Relaxed structures: amorphous SiO2/HfO2 with an oxide layer of 75% Ge and 25% Ho

Each slab has the added oxide between SiO2 below and HfO2 above. Learned potentials melted, quenched and relaxed it. DFT then relaxed only its middle, for up to 12 steps.

A slab (Ge6Hf24Ho2O111Si24), relaxed in r2SCAN:
167
Lattice="10.5 0 0 0 10.5 0 0 0 29" pbc="T T F"
O 3.003 5.303 5.227
O 2.218 7.992 5.261
O 0.328 6.162 5.46
O 0.389 10.054 5.497
O 3.007 0.001 5.79
O 3.948 2.685 5.781
Si 1.937 6.441 5.765
O 8.006 0.011 5.918
O 5.602 4.932 6.007
O 9.13 8.247 5.986
Si 1.809 9.397 6.023
Si 4.059 4.326 6.073
O 8.254 5.712 6.225
Si 9.542 6.713 6.338
Si 9.46 9.825 6.281
Si 3.913 1.186 6.5
O 5.473 0.71 6.656
Si 6.841 5.403 7.005
Si 6.946 0.243 7.162
O 2.064 6.485 7.391
O 3.537 4.511 7.554
O 1.465 8.93 7.586
O 6.519 6.773 7.828
O 9.767 10.467 7.771
O 3.166 1.264 7.945
O 10.076 6.903 7.865
O 6.835 9.361 8.032
O 7.665 1.368 8.113
O 7.048 4.171 8.06
Si 1.074 7.456 8.226
Si 9.141 1.09 8.787
Si 6.793 7.977 8.887
O 10.055 2.446 9.023
Si 3.397 4.071 9.066
O 2.063 3.239 9.27
Si 3.166 0.47 9.403
O 4.808 3.3 9.378
Si 6.258 4.046 9.463
O 1.142 7.337 9.833
O 8.045 7.609 9.826
O 4.756 0.64 9.921
O 5.589 8.309 9.917
O 3.279 9.349 9.855
Si 0.597 3.284 9.965
O 5.899 5.551 10.038
O 0.287 4.854 10.121
O 3.353 5.335 10.085
O 8.893 0.342 10.181
O 1.821 0.835 10.222
Si 4.79 9.578 10.488
O 7.075 3.295 10.66
Si 0.61 6.229 10.921
Si 4.614 5.719 11.021
Si 8.313 7.411 11.44
O 0.641 2.667 11.457
O 9.706 6.603 11.6
Si 1.243 1.178 11.736
Si 8.957 10.422 11.727
O 4.174 7.012 11.916
O 8.664 8.886 12.008
O 5.317 9.783 12.04
O 1.716 6.127 12.124
O 10.444 0.296 12.243
Ge 6.2 3.366 12.173
O 4.927 4.602 12.208
O 7.116 6.753 12.261
O 7.697 0.661 12.459
O 5.465 1.896 12.673
O 2.393 0.98 12.799
Si 6.152 0.422 12.857
Si 2.866 6.905 12.961
O 7.174 4.112 13.43
O 2.273 8.258 13.629
Ho 6.015 6.221 13.982
O 1.116 3.583 14.252
O 3.596 6.316 14.306
O 5.995 0.091 14.448
Ho 2.505 10.195 14.491
O 8.84 2.285 14.657
O 0.689 6.353 14.948
Ge 7.581 3.494 15.041
O 7.108 7.626 15.095
O 3.852 1.354 15.192
Ge 0.234 4.723 15.197
O 0.92 1.037 15.301
O 8.968 10.092 15.401
Si 5.407 1.135 15.558
Ge 9.698 1.133 15.603
O 6.396 2.358 15.724
Hf 2.302 2.7 15.653
O 9 4.607 15.655
O 3.772 3.98 15.841
Hf 2.252 7.314 15.772
O 4.1 8.958 15.766
O 6.605 4.821 15.891
Hf 8.198 8.54 16.335
O 1.577 9.121 16.369
O 0.992 4.016 16.699
O 5.485 0.535 17.127
O 3.623 6.718 17.175
O 9.009 6.915 17.199
Ge 4.934 9.32 17.215
O 9.859 1.424 17.389
Hf 4.54 4.885 17.352
O 2.346 1.587 17.525
Hf 7.995 5.164 17.511
O 1.167 6.612 17.569
O 6.612 8.741 17.645
Hf 0.834 10.326 17.948
O 6.207 5.963 17.954
O 9.575 9.233 18.08
Ge 1.019 4.839 18.345
O 7.655 3.292 18.44
O 2.833 4.584 18.507
O 9.709 4.626 18.501
O 4.865 3.287 18.574
O 4.338 8.74 18.768
Hf 2.725 7.268 19.045
Hf 9.996 7.491 18.959
Hf 6.229 1.907 19.147
O 1.333 8.732 19.138
Hf 2.914 2.514 19.183
Hf 9.599 2.485 19.151
Hf 6.119 7.431 19.24
O 0.993 3.339 19.398
O 0.8 0.912 19.639
O 8.048 6.666 19.577
O 4.447 1.089 19.715
O 8.015 1.094 19.688
O 4.482 6.343 19.724
O 1.018 6.145 19.764
O 2.736 2.237 21.315
O 6.233 2.238 21.311
O 9.734 2.24 21.312
O 2.736 7.485 21.298
O 6.24 7.489 21.297
O 9.743 7.486 21.296
O 2.74 4.956 21.498
O 6.238 4.959 21.49
O 9.738 4.958 21.495
O 2.738 10.21 21.502
O 6.237 10.212 21.506
O 9.739 10.212 21.5
Hf 0.988 0.826 21.794
Hf 4.487 0.827 21.798
Hf 7.989 0.827 21.795
Hf 0.99 6.073 21.778
Hf 4.488 6.075 21.777
Hf 7.989 6.076 21.776
Hf 2.739 3.491 22.896
Hf 6.237 3.494 22.891
Hf 9.736 3.492 22.894
Hf 2.738 8.734 22.886
Hf 6.239 8.736 22.887
Hf 9.74 8.735 22.883
O 4.492 7.442 23.249
O 7.991 7.443 23.249
O 0.984 2.193 23.268
O 4.489 2.196 23.271
O 7.986 2.198 23.267
O 0.988 4.635 23.312
O 4.489 4.64 23.312
O 7.985 4.641 23.31
O 0.988 7.437 23.254
O 0.988 9.879 23.315
O 4.485 9.883 23.321
O 7.991 9.884 23.316

A slab (Ge6Hf24Ho2O111Si24), relaxed in r2SCAN:
167
Lattice="10.5 0 0 0 10.5 0 0 0 29" pbc="T T F"
O 0.218 3.483 5.248
O 7.656 1.917 5.322
O 2.867 2.865 5.286
O 5.545 3.432 5.253
O 0.972 0.906 5.385
O 0.403 8.743 5.442
O 8.999 10.304 5.441
O 10.279 6.094 5.559
O 8.203 4.44 5.657
Si 1.363 2.436 5.775
Si 7.058 3.302 5.87
Si 9.795 4.607 6.009
O 2.228 7.192 5.971
Si 0.024 10.211 5.963
Si 4.264 2.882 6.132
Si 7.805 0.562 6.186
Si 0.621 7.326 6.182
O 6.435 10.212 6.182
O 4.045 9.175 6.432
O 4.459 1.349 6.661
Si 3.308 7.849 6.98
Si 5.028 10.358 6.965
O 4.31 6.599 7.27
O 1.403 2.57 7.396
O 6.815 3.069 7.441
O 4.238 3.925 7.39
O 10.083 4.404 7.62
O 0.079 10.281 7.6
O 8.265 0.832 7.732
O 2.075 5.135 7.801
O 0.199 7.421 7.766
Si 3.682 5.298 8.023
Si 1.043 3.939 8.196
O 2.537 8.238 8.369
O 5.268 10.115 8.544
Si 9.358 0.05 8.653
Si 7.034 3.204 9.008
Si 1.128 7.832 9.042
O 8.636 9.212 9.106
O 6.77 4.764 9.332
O 8.58 3.001 9.436
O 4.007 5.321 9.605
O 4.9 7.709 9.72
O 10.026 0.928 9.845
O 6.06 2.212 9.839
O 0.578 3.834 9.776
Si 5.247 9.267 9.917
O 7.848 6.982 9.999
O 0.624 9.055 9.99
O 1.31 6.641 10.151
Si 8.051 8.499 10.417
Si 9.588 3.703 10.466
Si 7.316 5.585 10.6
Si 4.592 6.418 10.65
O 6.669 9.272 10.727
O 4.156 9.879 10.94
Si 0.229 1.347 11.243
O 1.783 1.78 11.231
O 8.77 4.949 11.171
O 5.957 5.985 11.426
Si 5.784 2.373 11.454
O 4.195 2.752 11.637
O 9.126 8.556 11.635
Si 0.164 9.071 11.569
O 9.853 2.662 11.74
O 3.433 6.703 11.749
Si 1.815 6.753 11.705
O 6.804 3.455 11.989
O 0.14 0.059 12.206
O 6.001 0.966 12.272
O 1.278 8.18 12.315
Si 2.917 2.074 12.351
Ge 4.712 10.32 12.539
O 1.142 5.627 12.623
O 3.368 0.739 13.169
O 2.305 3.024 13.516
O 5.051 8.944 13.533
Ho 8.244 3.632 13.591
O 7.098 5.259 14.337
Ge 0.761 5.644 14.357
O 9.981 4.554 14.56
O 7.336 1.962 14.66
O 0.524 7.327 14.934
Ge 2.902 3.584 15.04
O 2.306 5.215 15.144
O 4.675 3.693 15.348
Ge 4.855 8.788 15.278
O 1.694 10.18 15.614
O 3.309 7.907 15.671
Ge 1.598 8.478 15.674
O 4.917 0.006 15.836
O 5.856 7.49 15.81
Hf 5.972 2.003 15.922
Hf 6.13 5.484 15.89
O 2.407 2.684 16.475
O 6.97 3.735 16.646
Ho 3.036 0.305 17.222
O 1.47 8.246 17.473
O 6.879 1.371 17.638
O 4.446 2.048 17.802
O 9.877 5.042 17.766
O 4.631 5.43 17.764
O 7.392 5.969 17.777
O 9.44 1.855 17.951
Hf 8.47 3.708 18.009
O 2.071 5.404 17.964
O 9.381 8.773 17.983
O 4.098 8.944 18.024
O 7.005 8.875 17.992
Hf 3.254 3.757 18.093
Hf 3.122 7.138 18.166
Hf 8.235 0.054 18.344
Ge 8.129 7.457 18.545
O 1.466 0.201 18.855
O 1.679 3.315 19.269
Hf 0.521 5.316 19.311
Hf 0.506 8.842 19.252
Hf 0.342 1.821 19.427
Hf 5.697 1.848 19.401
O 6.939 3.679 19.391
Hf 5.88 5.46 19.433
Hf 5.542 9.001 19.432
O 9.562 7.029 19.712
O 1.671 7.217 19.673
O 6.937 0.173 19.822
O 4.408 3.702 19.833
O 4.385 7.087 19.82
O 9.633 0.075 19.882
O 4.41 0.243 19.871
O 9.657 3.637 19.883
O 6.897 7.237 19.872
O 0.268 1.891 21.51
O 5.517 1.89 21.508
O 0.27 5.392 21.511
O 5.52 5.392 21.51
O 0.269 8.89 21.51
O 5.519 8.89 21.511
O 2.99 1.889 21.704
O 8.241 1.888 21.704
O 2.99 5.387 21.705
O 8.241 5.388 21.706
O 2.991 8.886 21.706
O 8.24 8.888 21.706
Hf 4.104 0.138 21.993
Hf 9.354 0.138 21.992
Hf 4.104 3.637 21.993
Hf 9.356 3.637 21.994
Hf 4.105 7.138 21.995
Hf 9.355 7.139 21.994
Hf 1.518 1.887 23.094
Hf 6.768 1.886 23.094
Hf 1.519 5.386 23.096
Hf 6.769 5.386 23.095
Hf 1.519 8.885 23.095
Hf 6.769 8.886 23.094
O 0.223 0.14 23.467
O 2.664 0.136 23.516
O 5.472 0.141 23.466
O 7.914 0.136 23.516
O 0.222 3.64 23.468
O 2.665 3.636 23.519
O 5.473 3.64 23.465
O 7.915 3.636 23.518
O 0.222 7.142 23.47
O 2.663 7.134 23.518
O 5.472 7.14 23.469
O 7.913 7.136 23.517

A slab (Ge6Hf24Ho2O111Si24), relaxed in r2SCAN:
167
Lattice="10.5 0 0 0 10.5 0 0 0 29" pbc="T T F"
O 1.528 5.65 5.184
O 10.086 7.745 5.283
O 4.692 8.739 5.324
O 2.846 0.21 5.432
O 2.357 2.89 5.385
O 7.409 8.107 5.371
O 0.362 1.265 5.459
O 3.949 4.829 5.808
O 2.122 8.178 5.803
Si 1.901 1.433 5.947
Si 2.369 4.428 5.938
Si 0.961 7.053 5.865
O 8.904 10.155 5.853
Si 8.849 8.543 6.004
Si 3.306 9.261 6.031
O 8.444 2.309 6.084
O 6.804 4.389 6.097
Si 5.981 8.136 6.135
Si 9.491 1.085 6.304
Si 5.364 5.053 6.578
O 5.612 6.641 6.618
Si 8.04 3.655 6.908
O 9.398 4.539 7.159
O 1.598 4.3 7.394
O 0.579 6.617 7.382
O 6.166 9.104 7.442
O 1.927 1.31 7.58
O 8.875 8.168 7.578
O 3.611 9.394 7.63
O 9.86 1.13 7.891
Si 0.256 5.11 7.897
O 5.057 4.369 8.009
O 7.438 3.297 8.385
Si 4.966 9.235 8.521
Si 0.757 1.27 8.696
Si 6.07 3.73 9.123
Si 8.611 8.027 9.168
O 7.924 6.549 9.289
O 4.97 7.891 9.424
O 0.046 5.127 9.477
O 5.338 10.46 9.49
O 0.852 10.419 9.597
O 0.777 2.449 9.789
O 5.304 2.498 9.769
O 10.096 8.12 9.841
O 7.547 8.946 10.068
O 6.528 4.635 10.379
Si 5.098 1.137 10.559
Si 0.624 9.153 10.57
Si 7.488 5.875 10.71
Ge 6.03 8.256 10.788
O 2.151 8.672 10.908
O 3.553 1.06 10.99
Si 10.374 5.274 11.073
Si 0.364 2.396 11.365
O 8.867 5.67 11.492
O 6.589 6.864 11.63
O 9.607 1.429 11.656
O 1.027 6.221 11.662
O 0.023 3.869 11.816
O 4.811 8.966 11.835
O 6.011 1.028 11.894
O 10.369 9.492 11.978
Si 3.226 8.64 12.14
O 1.485 1.902 12.4
Ge 2.933 1.042 12.602
Si 9.648 0.217 12.748
O 2.723 4.554 12.898
O 3.094 7.219 12.874
Si 1.982 6.023 12.971
O 2.847 9.893 13.145
O 8.078 0.072 13.172
Si 6.825 1.118 13.284
O 7.348 2.664 13.532
O 3.864 2.014 13.733
O 5.142 4.5 13.969
O 10.445 0.518 14.108
Ge 3.57 3.767 14.187
O 1.167 6.04 14.312
Ge 6.661 3.92 14.58
O 6.17 0.696 14.735
O 7.606 5.356 14.822
Ge 0.569 10.396 15.635
O 2.216 0.345 15.773
O 3.087 3.386 15.813
Ho 4.149 1.175 15.927
O 0.203 8.716 15.877
O 6.297 3.046 16.061
Hf 7.773 1.157 16.173
O 9 2.68 16.201
Ho 0.705 6.653 16.213
Si 8.062 6.001 16.252
O 8.534 7.526 16.27
O 9.561 0.257 16.614
O 9.425 5.267 16.763
O 2.518 7.383 17.08
O 7.31 9.684 17.212
O 6.971 5.66 17.431
Hf 9.335 8.925 17.625
O 1.081 2.272 17.654
Hf 9.924 3.522 17.7
O 4.321 10.304 17.744
O 4.432 2.339 17.775
O 1.139 4.906 17.83
O 7.113 1.559 17.922
Hf 2.707 3.556 18.042
O 4.376 4.87 17.983
Hf 6.076 3.662 18.077
O 1.003 9.841 18.11
Hf 2.826 8.922 18.2
O 10.332 7.37 18.439
O 5.009 7.939 18.61
Ge 6.393 9.017 18.554
O 8.035 3.785 18.738
O 7.767 7.935 19.018
Hf 0.908 0.957 19.33
Hf 7.984 5.928 19.329
Hf 4.417 1.094 19.436
Hf 4.291 6.236 19.44
O 9.898 2.405 19.508
Hf 1.033 6.201 19.467
O 2.681 2.222 19.585
Hf 8.01 1.729 19.692
O 2.625 7.488 19.709
O 9.442 10.423 19.702
O 5.989 2.491 19.867
O 2.683 4.898 19.883
O 9.764 5.192 19.943
O 6.143 5.268 19.891
O 2.77 10.238 19.944
O 6.151 10.209 19.856
O 0.912 0.902 21.56
O 4.413 0.901 21.562
O 7.915 0.903 21.561
O 0.915 6.15 21.559
O 4.414 6.151 21.557
O 7.913 6.153 21.559
O 0.917 3.625 21.756
O 4.416 3.624 21.756
O 7.915 3.626 21.755
O 0.92 8.876 21.757
O 4.416 8.874 21.757
O 7.915 8.876 21.756
Hf 2.666 4.739 22.044
Hf 6.166 4.74 22.043
Hf 9.666 4.739 22.042
Hf 2.668 9.989 22.047
Hf 6.166 9.99 22.046
Hf 9.668 9.989 22.044
Hf 0.916 2.153 23.145
Hf 4.416 2.154 23.146
Hf 7.916 2.154 23.145
Hf 0.917 7.403 23.144
Hf 4.415 7.402 23.144
Hf 7.915 7.404 23.143
O 2.664 0.861 23.516
O 6.166 0.861 23.516
O 9.666 0.857 23.517
O 2.668 6.11 23.513
O 6.164 6.11 23.514
O 9.665 6.107 23.514
O 2.666 3.302 23.573
O 6.167 3.301 23.571
O 9.666 3.299 23.567
O 9.666 8.547 23.567
O 2.666 8.551 23.576
O 6.166 8.551 23.572

A slab (Ge6Hf24Ho2O111Si24), relaxed in r2SCAN:
167
Lattice="10.5 0 0 0 10.5 0 0 0 29" pbc="T T F"
O 2.196 9.582 5.119
O 3.457 1.497 5.258
O 4.907 9.695 5.277
O 2.229 6.995 5.404
O 3.56 4.339 5.501
O 10.252 8.343 5.634
Si 3.481 10.419 5.689
Si 1.383 8.343 5.838
O 7.583 8.795 5.889
Si 3.714 2.834 6.188
Si 2.72 5.62 6.168
O 10.402 2.577 6.399
Si 6.082 9.27 6.354
O 9.355 0.16 6.474
O 1.267 4.969 6.488
Si 9.071 9.065 6.545
O 5.261 2.635 6.708
O 6.335 0.138 7.169
Si 0.986 3.529 7.162
O 5.471 8.047 7.218
Si 9.438 1.567 7.255
O 2.467 2.821 7.285
O 3.37 10.364 7.329
O 7.912 2.169 7.407
O 3.667 6.087 7.414
O 1.453 8.596 7.444
Si 6.341 1.71 7.524
O 9.073 8.654 8.133
Si 4.519 7.212 8.226
Si 2.511 9.425 8.347
O 0.241 3.894 8.536
O 10.253 1.353 8.649
O 9.43 6.233 8.874
O 3.45 8.221 8.937
O 5.971 1.708 9.094
Si 9.045 7.713 9.434
O 1.754 10.264 9.439
O 5.446 6.829 9.477
Si 10.007 4.85 9.61
Si 0.844 1.038 9.783
O 5.891 9.582 9.844
O 1.753 2.276 10.229
Si 5.646 0.638 10.264
O 8.806 3.988 10.341
O 7.67 7.721 10.267
Si 6.086 8.044 10.386
O 10.079 8.39 10.52
O 4.117 0.865 10.684
O 0.569 5.208 10.792
O 0.087 0.515 11.128
Ge 3.114 2.118 11.379
O 6.619 1.021 11.498
Si 10.039 9.552 11.621
Si 8.466 3.763 11.928
O 5.449 8.028 11.852
O 3.627 3.633 11.973
O 8.594 9.992 12.206
O 8.903 2.167 12.371
O 6.97 3.815 12.385
Si 0.482 4.99 12.41
Si 7.816 0.886 12.522
O 9.379 4.855 12.716
O 2.484 1.378 12.861
O 5.616 5.683 12.942
O 0.519 9.3 12.877
O 1.049 3.627 13.06
O 1.225 6.264 13.07
Si 5.237 7.211 13.242
Ho 0.479 1.531 13.432
O 5.372 2.616 13.742
Si 6.05 4.29 13.727
O 3.658 7.284 13.72
O 7.436 0.807 14.088
Ho 3.067 3.34 14.056
Si 2.239 6.714 14.258
O 6.2 7.86 14.348
Ge 0.141 8.797 14.531
O 9.142 8.025 14.604
O 7.3 4.686 14.817
Ge 6.056 1.509 14.908
O 4.802 4.52 14.909
O 1.499 7.894 15.101
O 4.933 0.18 15.23
O 2.49 5.449 15.247
O 0.153 10.454 15.183
O 1.596 2.008 15.37
Hf 7.587 7.403 15.706
Si 1.176 0.731 16.27
O 6.28 2.414 16.331
O 9.15 2.881 16.275
Ge 8.149 4.273 16.307
Hf 4.18 5.476 16.486
O 2.421 10.212 16.478
O 8.753 5.937 16.608
O 5.827 6.585 16.696
Ge 4.1 10.499 16.735
O 7.979 8.563 17.252
O 0.37 0.836 17.674
O 4.252 1.278 17.924
O 4.394 4.086 17.865
O 3.513 6.889 17.906
O 4.631 9.29 17.901
O 7.486 3.954 18.014
O 7.616 1.167 18.239
O 0.491 3.505 18.184
O 0.703 6.241 18.181
Hf 9.464 2.31 18.299
O 0.721 8.629 18.305
Hf 5.951 2.345 18.359
Hf 9.4 7.348 18.429
Hf 5.629 7.492 18.562
O 7.462 6.766 18.84
Ge 2.011 7.35 18.806
Hf 0.697 10.198 19.617
Hf 0.605 4.71 19.666
Hf 4.129 10.331 19.738
Hf 7.681 10.274 19.723
O 2.36 0.678 19.809
O 9.494 0.779 19.848
Hf 3.888 4.694 19.768
Hf 7.519 5.021 19.793
O 5.843 0.878 19.935
O 9.406 5.927 19.895
O 5.429 6.039 19.876
O 2.319 6.003 20.008
O 2.536 8.635 20.035
O 9.18 8.738 19.991
O 9.182 3.447 20.09
O 5.842 3.523 20.097
O 5.933 8.834 20.079
O 2.353 3.492 20.225
O 0.592 4.61 21.806
O 4.091 4.609 21.807
O 7.593 4.611 21.806
O 0.591 9.858 21.788
O 4.088 9.857 21.787
O 7.59 9.858 21.79
O 0.593 2.087 21.997
O 4.096 2.084 21.996
O 7.595 2.087 21.998
O 0.592 7.332 21.989
O 4.093 7.332 21.99
O 7.592 7.332 21.989
Hf 2.345 3.201 22.292
Hf 5.844 3.201 22.293
Hf 9.343 3.203 22.292
Hf 2.342 8.449 22.272
Hf 5.843 8.449 22.272
Hf 9.343 8.448 22.272
Hf 0.594 0.612 23.375
Hf 4.094 0.611 23.375
Hf 7.594 0.612 23.377
Hf 0.592 5.868 23.385
Hf 4.092 5.869 23.386
Hf 7.592 5.869 23.387
O 2.344 9.824 23.741
O 5.841 9.823 23.739
O 9.345 9.821 23.74
O 2.344 1.762 23.812
O 5.846 1.761 23.814
O 9.344 1.761 23.814
O 2.34 4.576 23.761
O 5.842 4.577 23.761
O 9.341 4.576 23.761
O 2.341 7.018 23.805
O 5.842 7.019 23.808
O 9.342 7.018 23.807

A slab (Ge6Hf24Ho2O111Si24), relaxed in r2SCAN:
167
Lattice="10.5 0 0 0 10.5 0 0 0 29" pbc="T T F"
O 2.8 1.732 5.131
O 3.78 4.45 5.225
O 2.109 9.531 5.364
O 5.702 6.305 5.479
O 2.849 6.98 5.556
Si 3.501 2.99 5.914
Si 4.111 5.93 5.875
O 8.087 7.658 5.95
Si 2.239 0.499 6.062
Si 1.842 8.138 6.205
O 0.204 7.961 6.262
O 4.866 2.257 6.404
O 8.111 5.045 6.352
Si 7.133 6.383 6.352
O 0.777 1.049 6.489
O 9.102 10.183 6.467
Si 9.228 8.556 6.719
O 8.94 2.442 6.777
Si 9.775 1.052 7.076
O 2.535 3.349 7.178
O 3.264 0.193 7.343
Si 8.142 3.76 7.377
O 4.159 5.885 7.499
O 6.579 3.515 7.655
O 2.259 8.384 7.774
Si 5.511 2.351 7.878
O 6.653 6.576 7.894
O 4.837 8.443 7.908
Si 3.508 9.333 8.237
Si 5.133 6.892 8.342
O 8.918 8.432 8.31
O 6.283 1.079 8.524
O 9.939 0.973 8.696
Si 2.794 3.078 8.747
O 4.367 2.756 8.947
O 8.663 4.085 8.888
O 1.875 1.843 9.229
O 2.272 4.479 9.428
O 3.688 9.65 9.801
Si 0.607 1.05 9.855
O 4.992 6.715 9.927
Si 8.462 8.54 9.865
Si 6.922 0.825 9.991
O 7.905 10.055 10.049
O 1.012 9.989 10.229
Si 7.911 3.807 10.314
O 1.536 7.106 10.309
O 7.551 2.233 10.412
O 6.68 4.837 10.416
O 7.389 7.469 10.423
Si 1.912 5.522 10.629
Si 6.295 6.346 10.842
O 9.73 8.262 10.824
Si 0.819 8.484 10.906
O 5.726 0.504 11.012
Si 4.277 10.341 11.129
O 0.136 1.922 11.159
O 3.253 1.059 11.445
O 0.753 4.857 11.527
O 3.253 5.522 11.544
O 8.802 4.088 11.612
Ge 10.356 3.447 12.039
O 4.422 9.249 12.328
O 5.973 6.38 12.414
O 1.307 8.578 12.46
O 5.07 3.461 12.603
Ge 3.623 4.442 12.819
Si 2.803 1.529 12.915
O 2.441 3.113 12.996
O 1.617 0.544 13.354
O 10.327 3.236 13.753
Si 1.614 9.47 13.766
O 4.095 1.171 13.869
Ge 5.425 2.344 13.918
Si 5.561 6.178 13.978
O 4.012 5.592 14.078
Ge 4.631 9.225 14.075
O 7.064 2.151 14.204
O 5.533 7.728 14.573
O 2.968 9.045 14.565
O 8.521 7.728 14.699
O 6.486 5.322 14.907
O 0.438 9.341 14.878
O 5.819 10.095 15.005
O 0.814 5.933 15.098
Ge 9.744 6.656 15.325
O 4.912 3.145 15.491
Hf 0.205 3.675 15.634
O 9.004 5.059 15.739
Ge 10.393 0.22 15.827
Ho 7.371 3.575 15.828
Hf 7.229 8.835 15.769
O 1.142 1.466 15.911
O 2.23 3.877 15.916
O 8.65 10.384 15.9
Si 3.647 3.417 16.446
O 9.298 2.461 16.486
O 10.04 7.279 16.988
Ho 1.747 6.34 17.326
O 7.002 7.374 17.251
O 3.813 7.2 17.363
O 3.585 2.111 17.47
O 0.01 0.02 17.64
O 6.839 2.085 17.646
O 4.008 4.565 17.572
O 6.83 9.976 17.6
O 0.094 4.748 17.717
O 3.604 10.072 17.674
O 7.053 4.796 17.811
Hf 8.553 0.867 17.92
Hf 1.914 0.722 17.998
Hf 5.362 6.253 18.019
Hf 5.235 0.789 18.139
Hf 8.747 6.106 18.059
O 1.831 7.619 18.982
O 1.65 2.398 19.06
O 8.892 2.427 19.214
Hf 3.395 8.646 19.24
Hf 7.01 3.449 19.337
Hf 3.509 3.579 19.384
Hf 0.068 3.653 19.378
O 8.495 7.441 19.411
O 5.318 7.631 19.449
Hf 7.089 8.775 19.365
O 5.197 2.35 19.51
O 8.417 10.334 19.637
O 1.896 4.828 19.734
O 5.25 4.913 19.732
O 8.809 4.865 19.746
O 2.091 10.294 19.715
O 5.334 10.202 19.757
O 0.043 3.768 21.418
O 3.544 3.767 21.414
O 7.044 3.766 21.416
O 0.043 9.018 21.414
O 3.545 9.016 21.415
O 7.043 9.017 21.416
O 0.044 1.044 21.612
O 3.544 1.043 21.611
O 7.045 1.044 21.613
O 0.045 6.296 21.609
O 3.544 6.294 21.613
O 7.045 6.293 21.612
Hf 1.793 5.182 21.9
Hf 5.294 5.181 21.9
Hf 8.795 5.181 21.9
Hf 1.793 10.431 21.897
Hf 5.294 10.431 21.899
Hf 8.793 10.432 21.899
Hf 0.044 2.517 23
Hf 3.544 2.517 22.998
Hf 7.044 2.518 23
Hf 0.045 7.766 22.998
Hf 3.545 7.767 23
Hf 7.046 7.766 22.999
O 1.793 1.371 23.423
O 5.294 1.371 23.424
O 8.795 1.373 23.425
O 1.797 3.812 23.372
O 5.29 3.812 23.373
O 8.791 3.813 23.374
O 1.793 6.621 23.424
O 5.295 6.621 23.424
O 8.797 6.621 23.425
O 1.792 9.062 23.37
O 5.294 9.061 23.373
O 8.793 9.062 23.372
